Relaxed structures: amorphous Si24Se50Te26

A learned potential made each cell by melting and quenching, and DFT then relaxed it at 0 K.

A cell of the glass, with its volume free (50 Se, 24 Si and 26 Te atoms), relaxed in r2SCAN+rVV10:
100
Lattice="14.8339 0 0 0 14.8339 0 0 0 14.8339" pbc="T T T"
Te 10.921 11.783 0.32
Si 14.242 3.009 0.442
Se 9.713 0.678 0.504
Si 5.367 3.804 0.467
Se 5.955 6.013 0.717
Se 8.625 10.642 0.954
Si 2.707 2.751 1.171
Se 11.516 7.94 1.222
Se 2.992 8.414 1.16
Te 5.513 14.297 1.279
Se 10.88 4.282 1.398
Se 1.979 0.626 1.632
Se 13.253 1.324 1.631
Si 0.768 8.295 1.625
Se 0.981 4.141 1.69
Si 11.074 2.027 1.765
Se 14.418 10.18 2.285
Se 4.544 3.033 2.487
Te 3.776 11.858 2.521
Si 9.675 14.437 2.524
Se 11.354 12.843 2.569
Si 13.055 8.441 2.858
Se 6.087 9.592 2.918
Si 6.232 6.117 2.978
Se 14.674 6.858 3.171
Te 7.504 13.254 3.231
Si 4.023 8.595 3.259
Se 7.632 7.805 3.464
Se 7.503 4.311 3.626
Se 10.333 1.413 3.854
Se 4.256 6.489 4.138
Se 2.808 10.051 4.421
Se 11.484 8.606 4.498
Te 3.848 13.716 4.519
Se 8.841 11.13 4.609
Te 13.549 2.755 5.01
Te 1.108 13.855 5.057
Te 12.114 5.014 5.247
Te 2.862 2.719 6
Te 6.898 4.792 6.128
Te 0.622 4.323 6.244
Si 12.611 9.517 6.274
Se 0.026 9.177 6.371
Si 9.852 11.773 6.436
Te 6.407 2.084 6.517
Se 12.185 11.741 6.47
Se 9.346 14.006 6.691
Te 1.958 0.427 7.233
Se 6.038 12.718 7.214
Te 9.803 4.816 7.354
Se 3.338 5.476 7.772
Se 3.75 7.804 8.043
Se 2.589 11.356 8.048
Se 11.965 8.337 8.171
Se 9.165 10.509 8.252
Te 12.478 4.905 8.442
Si 14.19 8.713 8.531
Se 13.215 2.49 8.747
Si 7.397 11.801 8.84
Si 4.559 12.149 8.86
Si 9.653 14.367 8.904
Se 5.712 2.531 9.007
Te 5.639 5.067 9.087
Se 9.473 1.779 9.171
Se 0.381 6.905 9.459
Se 11.859 14.048 9.478
Si 2.354 8.039 9.843
Se 14.351 10.509 9.917
Si 11.577 1.441 9.988
Si 1.795 10.338 9.963
Se 5.835 10.653 10.034
Te 8.696 4.955 10.064
Se 4.176 14.079 10.06
Se 9.06 7.491 10.212
Se 8.151 13.405 10.302
Te 0.367 14.198 10.519
Si 2.527 13.372 11.475
Se 2.608 11.13 11.942
Te 3.016 6.873 11.991
Te 5.701 7.233 11.958
Se 11.703 1.676 12.233
Te 11.776 4.295 12.242
Si 10.079 7.902 12.214
Se 12.319 7.458 12.276
Se 9.677 10.153 12.295
Te 13.28 13.238 12.36
Te 6.658 1.315 12.641
Se 3.191 14.497 13.318
Se 0.312 2.046 13.384
Te 5.858 9.488 13.639
Te 7.01 13.698 13.874
Se 3.583 3.32 13.969
Se 8.925 7.087 13.972
Si 8.313 9.334 13.976
Se 7.321 3.11 14.322
Se 0.179 7.664 14.313
Si 1.227 0.179 14.375
Si 12.863 6.942 14.511
Te 14.755 12.872 14.628
Si 12.55 4.566 14.651

A cell of the glass, with its volume free (50 Se, 24 Si and 26 Te atoms), relaxed in r2SCAN+rVV10:
100
Lattice="14.8074 0 0 0 14.8074 0 0 0 14.8074" pbc="T T T"
Se 6.482 4.103 0.121
Se 1.732 3.117 0.353
Se 2.626 10.505 0.704
Te 12.252 3.239 0.785
Te 8.981 8.542 0.893
Te 8.962 4.01 0.986
Si 1.123 8.878 1.235
Te 14.633 4.553 1.33
Se 14.608 14.222 1.281
Se 4.561 1.181 1.679
Si 5.743 3.137 2.039
Se 11.369 12.458 2.007
Si 6.833 12.713 2.039
Se 14.143 9.978 2.166
Si 2.836 2.568 2.295
Se 12.313 6.889 2.345
Se 8.17 14.542 2.28
Se 1.881 7.217 2.616
Si 13.027 13.776 2.881
Se 8.235 11.15 2.972
Se 4.092 4.317 3.105
Te 8.348 7.246 3.143
Se 4.783 12.784 3.114
Se 5.294 8.909 3.151
Si 9.552 13.01 3.274
Te 7.861 3.088 3.42
Se 12.063 0.924 3.596
Si 13.087 8.586 3.683
Te 10.688 5.806 3.942
Te 1.293 1.52 4.003
Si 3.278 8.309 4.069
Si 4.8 10.832 4.29
Se 14.271 12.746 4.448
Se 11.395 9.787 4.663
Te 0.145 3.887 4.792
Se 2.621 10.356 4.841
Se 9.815 13.338 5.535
Se 3.267 6.614 5.59
Se 14.114 7.845 5.604
Si 11.49 0.116 5.661
Te 4.964 2.078 5.681
Se 6.205 11.431 5.994
Se 7.001 7.692 6.308
Te 6.504 4.18 6.418
Si 12.182 8.722 6.519
Se 10.96 2.136 6.607
Te 13.531 13.845 6.749
Si 4.933 7.086 7.069
Si 6.357 9.609 7.342
Te 0.126 3.079 7.514
Se 10.75 7.222 7.573
Te 5.653 0.296 7.705
Se 13.093 4.762 8.047
Te 3.35 12.092 7.968
Te 9.037 1.778 8.282
Se 5.099 5.226 8.322
Se 4.401 8.939 8.293
Se 12.422 10.146 8.309
Te 0.832 11.19 8.469
Se 8.02 10.419 8.679
Te 3.181 14.694 8.927
Se 1.564 6.491 9.215
Si 11.479 8.368 9.414
Se 2.974 2.875 9.583
Te 12.973 0.148 9.722
Si 14.262 5.74 9.74
Se 11.066 13.269 10.368
Si 7.959 9.113 10.534
Si 2.071 4.731 10.56
Se 6.799 7.131 10.692
Te 0.396 13.669 10.669
Te 10.063 1.74 10.812
Se 6.573 2.861 10.838
Se 12.908 7.238 10.837
Te 0.821 9.905 11.03
Se 10.167 9.054 11.168
Se 6.661 13.753 11.312
Si 4.353 3.063 11.389
Se 0.007 4.221 11.374
Te 3.519 10.345 11.579
Te 9.582 4.226 12.059
Se 3.674 5.117 12.144
Si 6.337 1.037 12.214
Se 6.925 10.182 12.286
Si 11.25 13.244 12.661
Si 6.614 7.996 12.843
Se 0.602 0.26 12.88
Se 4.175 1.357 12.869
Te 11.925 4.868 13.27
Se 13.047 12.027 13.36
Si 7.624 13.515 13.386
Se 9.45 12.153 13.54
Se 11.696 0.441 13.648
Se 8.442 6.977 13.744
Si 3.133 9.119 13.727
Te 0.973 7.752 13.754
Se 7.823 0.907 13.952
Si 13.682 14.134 14.014
Se 4.905 7.738 14.321
Se 6.04 12.474 14.719

A cell of the glass, with its volume free (50 Se, 24 Si and 26 Te atoms), relaxed in r2SCAN+rVV10:
100
Lattice="14.8663 0 0 0 14.8663 0 0 0 14.8663" pbc="T T T"
Se 2.346 11.674 0.408
Te 6.084 2.083 0.587
Si 5.039 7.549 0.703
Se 2.586 0.752 1.019
Si 3.055 9.591 0.967
Te 6.75 13.749 1.12
Se 11.357 2.824 1.446
Se 0.292 3.522 1.396
Se 13.086 6.318 1.477
Se 5.156 9.524 1.869
Se 13.636 11.549 1.857
Si 13.11 4.124 2.114
Te 4.393 5.559 2.165
Si 0.982 11.218 2.218
Si 0.894 1.459 2.312
Se 13.74 0.349 2.397
Se 1.487 9.02 2.546
Te 9 13.829 2.633
Te 9.78 11.217 2.812
Te 8.763 4.976 3.094
Te 4.819 13.087 3.139
Si 14.078 13.19 3.408
Si 10.729 3.445 3.578
Te 4.419 2.086 3.918
Se 7.5 8.234 3.893
Se 11.262 8.174 3.853
Se 1.36 12.657 3.971
Se 12.677 4.33 4.362
Si 9.377 7.006 4.413
Te 1.757 1.788 4.655
Te 4.298 7.209 4.749
Se 10.039 1.742 4.938
Te 8.168 10.45 4.955
Se 12.511 12.784 5.033
Se 2.245 5.816 5.331
Te 6.246 13.335 5.378
Si 11.612 7.92 6.107
Te 5.554 1.162 6.152
Se 13.756 1.306 6.156
Te 6.176 6.101 6.531
Se 9.724 6.751 6.643
Se 13.512 6.784 6.608
Si 11.564 1.746 6.661
Se 1.008 9.697 6.653
Si 13.009 14.136 6.825
Se 5.696 9.756 7.26
Se 11.997 9.853 7.257
Si 2.608 5.477 7.572
Si 13.997 8.781 7.596
Se 11.761 3.72 7.814
Te 4.736 4.146 7.806
Te 4.344 11.912 7.761
Se 11.013 14.725 7.811
Se 0.816 4.136 8.006
Se 8.148 2.792 8.058
Se 2.288 14.797 8.079
Se 14.238 12.917 8.314
Si 1.754 9.07 8.719
Se 3.2 7.284 8.835
Te 7.449 9.288 9.012
Si 9.973 3.544 9.203
Se 3.335 1.518 9.499
Si 0.589 14.439 9.558
Se 7.317 14.416 9.589
Si 1.534 2.9 9.822
Se 14.647 8.543 9.757
Se 9.343 5.578 10.032
Te 3.027 10.822 9.969
Se 14.473 1.585 10.06
Si 7.949 1.695 10.07
Se 11.225 8.32 10.705
Te 5.986 7.728 10.773
Se 10.093 1.995 10.861
Se 12.989 4.918 11.012
Se 9.698 12.203 11.125
Te 6.241 2.953 11.431
Se 2.173 4.251 11.444
Si 11.075 6.148 11.402
Se 1.21 13.244 11.424
Si 7.855 13.453 11.612
Se 12.992 11.277 11.869
Se 6.048 12.309 12.39
Si 12.16 9.269 12.561
Se 4.704 14.315 12.655
Te 12.604 0.293 12.77
Te 7.532 8.896 12.76
Si 11.08 11.9 12.958
Si 6.267 1.09 13.133
Se 8.365 0.16 13.196
Se 13.736 4.293 13.203
Se 13.898 8.08 13.417
Te 0.324 14.62 13.441
Te 2.403 2.386 13.599
Se 10.604 6.092 13.628
Si 12.842 6.167 14.112
Se 3.321 8.095 14.127
Se 10.637 9.975 14.144
Te 4.531 4.188 14.305
Se 11.339 13.628 14.395
Te 7.237 6.874 14.572

A cell of the glass, with its volume free (50 Se, 24 Si and 26 Te atoms), relaxed in r2SCAN+rVV10:
100
Lattice="14.9013 0 0 0 14.9013 0 0 0 14.9013" pbc="T T T"
Si 5.202 14.34 0.146
Se 1.927 6.903 0.334
Se 7.878 7.198 0.263
Se 7.06 12.999 0.276
Si 3.643 11.164 0.366
Te 10.248 1.133 0.478
Se 1.474 10.477 0.568
Se 10.999 13.748 1.314
Te 11.491 7.166 1.516
Se 0.545 14.759 1.52
Te 7.034 1.968 1.998
Te 9.111 5.832 2.056
Si 6.619 11.943 2.249
Te 4.627 0.641 2.28
Se 13.831 2.873 2.353
Se 8.216 10.301 2.442
Se 4.471 11.208 2.505
Se 1.645 13.209 2.921
Te 6.134 4.979 2.962
Se 14.359 6.456 3.027
Si 14.856 1.103 3.33
Se 5.588 7.506 3.301
Te 11.325 8.63 3.821
Te 12.065 3.436 4.109
Se 2.862 5.08 4.228
Se 7.049 13.123 4.169
Si 8.599 11.451 4.37
Se 1.77 1.808 4.539
Si 1.071 6.448 4.637
Se 10.757 12.179 4.608
Se 13.498 14.73 4.644
Si 3.902 7.045 4.732
Se 2.133 8.489 4.655
Si 13.125 5.633 4.777
Si 0.24 13.127 4.758
Se 14.345 11.005 4.912
Te 7.5 4.547 5.398
Se 11.147 6.62 5.401
Te 6.743 1.945 5.847
Te 9.178 0.791 5.897
Se 8.393 10.235 6.327
Se 14.7 5.796 6.436
Si 1.672 0.764 6.571
Se 4.206 10.709 6.599
Si 10.462 11.167 6.648
Se 1.581 13.393 6.572
Se 4.8 6.884 6.86
Se 12.008 9.543 7.174
Si 13.781 10.997 7.152
Se 3.665 1.198 7.573
Si 3.983 8.773 7.797
Se 13.121 13.057 7.901
Se 0.177 1.72 8.033
Te 7.177 12.867 8.283
Se 1.829 8.291 8.492
Te 9.644 1.304 8.634
Se 2.517 4.504 8.557
Si 5.195 11.289 8.58
Te 10.551 12.804 8.555
Te 8.665 3.853 8.894
Si 2.191 2.293 8.967
Te 0.623 10.509 8.957
Se 9.478 7.735 9.435
Se 5.486 9.211 9.497
Te 6.209 2.863 9.909
Te 3.694 12.779 9.929
Se 13.17 6.86 10.023
Te 4.444 4.904 10.203
Te 6.135 13.922 10.657
Si 11.344 8.001 10.754
Se 11.845 10.224 10.909
Se 2.71 1.34 10.988
Te 13.259 14.401 11.183
Te 11.693 1.832 11.531
Se 1.402 5.836 11.637
Si 8.664 7.873 11.584
Se 6.74 6.662 11.839
Si 14.333 6.914 12.002
Se 8.136 10.028 12.14
Se 3.144 9.148 12.326
Si 10.248 10.822 12.452
Se 9.882 13.089 12.466
Te 0.729 1.614 12.602
Se 10.505 7.171 12.735
Se 14.517 9.052 12.793
Se 5.587 0.982 13.376
Se 8.392 3.623 13.601
Se 13.453 13.566 13.559
Se 13.558 5.581 13.707
Si 0.955 5.369 13.841
Si 7.145 5.551 13.811
Si 1.584 8.766 13.938
Te 4.995 9.462 14.031
Te 12.378 2.333 14.12
Si 11.359 12.786 14.18
Se 3.359 13.238 14.282
Se 5.136 4.61 14.402
Si 6.484 2.749 14.53
Se 11.175 10.531 14.526
Te 1.757 3.152 14.675

A cell of the glass, with its volume free (50 Se, 24 Si and 26 Te atoms), relaxed in r2SCAN+rVV10:
100
Lattice="14.9606 0 0 0 14.9606 0 0 0 14.9606" pbc="T T T"
Si 3.485 3.474 0.049
Se 2.867 12.097 0.03
Te 13.818 0.719 0.103
Te 4.913 9.854 0.774
Se 5.344 4.249 1.082
Se 11.5 9.584 1.157
Te 9.94 0.452 1.268
Se 1.954 4.209 1.598
Te 13.386 5.9 1.59
Te 6.58 7.743 1.622
Si 13.668 10.145 1.623
Se 8.396 11.598 1.723
Se 14.253 12.334 1.657
Te 2.474 6.728 1.879
Te 9.101 4.412 2.018
Si 3.093 12.832 2.093
Te 7.863 1.96 2.176
Si 6.158 11.437 2.294
Se 5.237 13.516 2.511
Se 1.769 14.684 2.499
Te 13.512 1.776 2.562
Te 11.452 6.529 3.431
Te 11.459 0.108 3.514
Te 4.688 6.923 3.468
Se 2.492 11.205 3.634
Si 0.248 11.603 3.61
Se 14.225 9.531 3.752
Se 10.645 4.268 4.19
Se 9.996 10.137 4.161
Se 4.466 2.531 4.335
Se 6.199 10.489 4.416
Te 8.388 13.734 4.521
Si 1.442 14.456 4.749
Si 8.225 11.282 5.061
Se 14.702 13.033 5.335
Se 0.989 1.593 5.548
Se 3.452 14.073 5.792
Si 3.251 1.361 5.922
Si 4.468 3.912 6.125
Te 2.712 5.773 6.225
Se 13.745 6.374 6.344
Si 10.186 9.566 6.335
Se 6.337 5.158 6.489
Se 9.935 7.309 6.674
Se 7.35 14.342 6.797
Te 8.391 1.687 7.088
Se 12.306 9.865 7.083
Se 8.559 10.85 7.287
Si 12.082 7.604 7.364
Si 4.757 6.487 7.52
Se 5.403 8.66 7.59
Se 3.996 2.407 7.801
Se 12.019 2.634 7.891
Se 11.404 13.972 7.856
Se 10.187 4.111 8.136
Si 10.476 1.021 8.411
Si 14.458 6.526 8.532
Te 1.135 8.477 8.655
Se 4.185 12.936 8.95
Se 1.118 14.862 8.988
Se 13.924 11.741 9.406
Se 12.454 7.003 9.526
Te 0.584 4.577 9.701
Se 4.467 6.038 9.746
Si 5.683 7.97 9.785
Si 12.089 13.032 9.857
Se 7.153 3.876 10.1
Se 7.958 7.635 10.075
Si 9.386 3.46 10.233
Te 6.322 12.46 10.322
Si 2.864 14.183 10.314
Se 10.174 11.948 10.448
Si 14.932 13.51 10.447
Se 9.99 1.308 10.666
Se 4.143 0.98 11.049
Si 7.832 5.711 11.314
Te 0.697 8.806 11.332
Se 13.047 14.48 11.347
Te 4.763 9.535 11.56
Se 0.625 1.811 11.895
Se 9.951 4.969 11.86
Se 1.662 13.017 11.9
Te 14.378 5.572 11.973
Se 11.887 9.385 12.276
Si 2.813 1.958 12.609
Te 2.916 7.785 12.606
Si 10.416 11.121 12.58
Se 3.415 4.142 12.819
Te 5.176 12.683 12.92
Se 8.28 10.512 13.108
Se 6.707 6.263 13.191
Te 14.548 3.179 13.775
Te 7.097 14.312 13.951
Se 10.798 12.746 14.141
Se 12.164 6.361 14.345
Si 12.549 8.637 14.344
Te 7.23 3.984 14.369
Si 8.551 12.324 14.512
Se 3.201 1.213 14.728
Se 14.73 9.139 14.802

A cell of the glass, with its volume free (50 Se, 24 Si and 26 Te atoms), relaxed in r2SCAN+rVV10:
100
Lattice="14.9177 0 0 0 14.9177 0 0 0 14.9177" pbc="T T T"
Se 10.911 8.1 0.111
Te 1.445 11.828 0.105
Te 9.634 11.403 0.434
Te 12.448 11.67 0.376
Te 3.101 14.321 0.531
Te 5.304 8.701 0.72
Se 9.383 13.84 1.147
Te 14.345 8.248 1.216
Te 2.587 8.589 1.381
Se 12.663 1.49 1.479
Si 14.74 2.431 1.524
Se 14.779 4.726 1.648
Se 10.456 4.573 1.665
Si 10.21 6.829 1.871
Te 5.176 12.698 2.035
Se 6.948 3.696 2.402
Se 3.2 4.556 2.476
Se 8.066 7.358 2.451
Te 13.276 10.509 2.735
Se 1.048 1.341 3.126
Se 11.639 7.271 3.603
Se 6.447 10.696 3.552
Si 5.076 4.017 3.659
Si 7.628 5.479 3.697
Si 11.011 5.066 3.848
Si 2.324 3.048 3.936
Te 2.629 9.735 3.936
Te 12.007 1.468 3.963
Te 12.112 12.986 4.176
Se 12.737 3.875 4.638
Se 8.707 13.532 4.735
Se 4.257 2.177 4.797
Se 5.732 5.819 4.922
Se 9.214 4.969 5.249
Se 14.4 13.491 5.222
Si 7.164 11.879 5.262
Se 1.061 4.331 5.355
Se 7.63 1.782 5.629
Te 1.141 8.094 5.564
Te 13.896 9.753 6.226
Si 7.616 14.577 6.42
Te 8.2 9.93 6.536
Se 5.75 13.244 6.487
Se 2.497 11.727 6.664
Te 11.323 12.176 7.221
Si 13.355 13.655 7.221
Si 1.546 3.413 7.373
Te 12.756 7.022 7.423
Se 1.359 1.127 7.591
Se 7.326 3.124 7.572
Te 12.279 1.028 7.651
Si 0.554 11.151 7.732
Se 3.629 4.186 7.806
Se 4.776 8.972 7.812
Se 11.312 4.962 8.434
Si 3.262 10.544 8.47
Se 8.634 14.621 8.483
Si 14.434 1.806 8.774
Se 14.799 4.055 8.822
Se 14.813 13.059 8.853
Se 8.013 10.735 8.951
Si 7.465 1.535 9.188
Se 11.611 8.428 9.3
Se 1.313 9.828 9.413
Se 8.245 6.635 9.522
Si 5.891 10.063 9.48
Se 5.45 0.728 9.918
Si 10.527 6.489 9.878
Si 3.378 4.517 10.035
Se 4.451 11.775 9.967
Te 11.486 12.278 10.138
Se 2.334 6.512 10.225
Te 11.647 0.056 10.723
Se 5.549 4.548 10.731
Se 8.568 2.664 10.83
Se 14.148 0.99 10.911
Se 2.6 2.68 11.184
Si 4.871 2.451 11.335
Si 7.791 7.817 11.416
Se 5.829 8.924 11.479
Se 9.621 9.164 11.853
Se 11.14 5.777 11.99
Te 8.103 13.902 12.316
Si 1.831 6.588 12.46
Si 7.807 1.464 12.641
Te 0.731 13.143 12.669
Te 3.295 14.238 12.699
Se 14.681 5.706 12.906
Se 2.082 8.818 12.879
Si 9.897 7.292 13.157
Se 7.752 6.558 13.347
Se 11.98 14.265 13.306
Se 5.72 2.032 13.423
Te 14.669 9.647 13.734
Si 9.812 14.661 14.004
Te 3.224 5.28 14.088
Se 9.345 1.988 14.233
Se 0.629 2.192 14.312
Si 0.863 4.471 14.498
Te 5.707 11.227 14.688
